Relaxed structures: In0.375Ga0.625As0.75P0.25/AlAs on GaAs(001)

Each layer is strained to the substrate's lattice, and an alloy is one quasirandom cell.

A superlattice of the two layers (Al24As43Ga13In11P5), relaxed in r2SCAN:
96
Lattice="7.9917 0 0 0 7.9917 0 0 0 34.6446" pbc="T T T"
In 0.066 0.018 0.712
In 3.932 0.021 0.709
Ga 0.016 3.979 0.679
Ga 3.978 3.979 0.672
As 2.001 3.912 2.128
As 5.989 3.991 2.056
As 5.992 7.982 2.22
P 2.002 0.095 2.308
Ga 2.001 1.995 3.672
In 2.005 5.996 3.7
In 5.984 2.029 3.754
In 5.982 5.949 3.763
As 0.123 1.998 5.218
As 3.866 1.997 5.244
As 0.02 6.001 5.345
As 3.971 6 5.377
Ga 0.045 3.963 6.643
Ga 0.073 0.04 6.697
Ga 3.911 0.04 6.735
Ga 3.947 3.959 6.682
As 6.006 0.104 8.032
As 6.008 3.893 7.984
P 1.973 0.004 8.138
As 1.978 3.994 8.1
Ga 1.95 1.981 9.471
Ga 6.046 2.022 9.511
Ga 1.95 6.01 9.48
In 6.032 5.972 9.526
P 0.02 2.066 10.84
As 3.982 2.059 10.835
P 0.125 5.92 10.952
As 3.868 5.927 10.956
Ga 0.058 3.956 12.269
In 0.081 0.034 12.356
In 3.92 0.041 12.446
Ga 3.943 3.95 12.352
As 6.016 3.984 13.642
As 1.978 3.876 13.809
As 6.023 7.98 13.889
P 1.972 0.113 14.015
Ga 1.984 1.999 15.39
In 6.009 2.059 15.386
In 6.008 5.911 15.384
In 1.985 5.98 15.352
As 0.095 2.021 16.929
As 3.904 2.019 16.901
As 0.011 5.972 17.015
As 3.987 5.972 16.987
Al 0.014 0.019 18.333
Al 3.984 0.019 18.315
Al 0.029 3.977 18.376
Al 3.97 3.976 18.355
As 5.99 0.021 19.724
As 5.99 3.974 19.741
As 2.004 0.004 19.755
As 2.005 3.991 19.797
Al 5.993 5.997 21.128
Al 2.002 1.989 21.181
Al 5.992 1.995 21.167
Al 2.003 6.003 21.172
As 4.002 1.996 22.582
As 7.989 1.997 22.576
As 4.009 5.997 22.565
As 7.982 5.996 22.559
Al 4 4 23.98
Al 7.99 4 23.976
Al 4.002 7.989 23.979
Al 7.989 7.989 23.974
As 1.998 -0.001 25.378
As 5.997 0 25.383
As 1.998 3.999 25.388
As 5.996 3.998 25.392
Al 1.999 1.993 26.793
Al 5.995 1.993 26.792
Al 1.999 6.001 26.793
Al 5.995 6.002 26.792
As 4 1.987 28.202
As 7.99 1.987 28.203
As 3.999 6.008 28.198
As 7.991 6.008 28.199
Al 4.004 4 29.584
Al 7.985 4 29.584
Al 4 7.99 29.633
Al 7.989 7.99 29.632
As 1.998 4 30.963
As 5.995 4.008 30.998
As 1.998 7.99 31.046
As 5.995 7.984 31.061
Al 1.997 2.038 32.403
Al 5.995 2.027 32.423
Al 1.998 5.956 32.414
Al 5.994 5.967 32.463
As 0.009 2.085 33.802
As 3.987 2.085 33.797
As 0.026 5.91 33.838
As 3.97 5.911 33.835
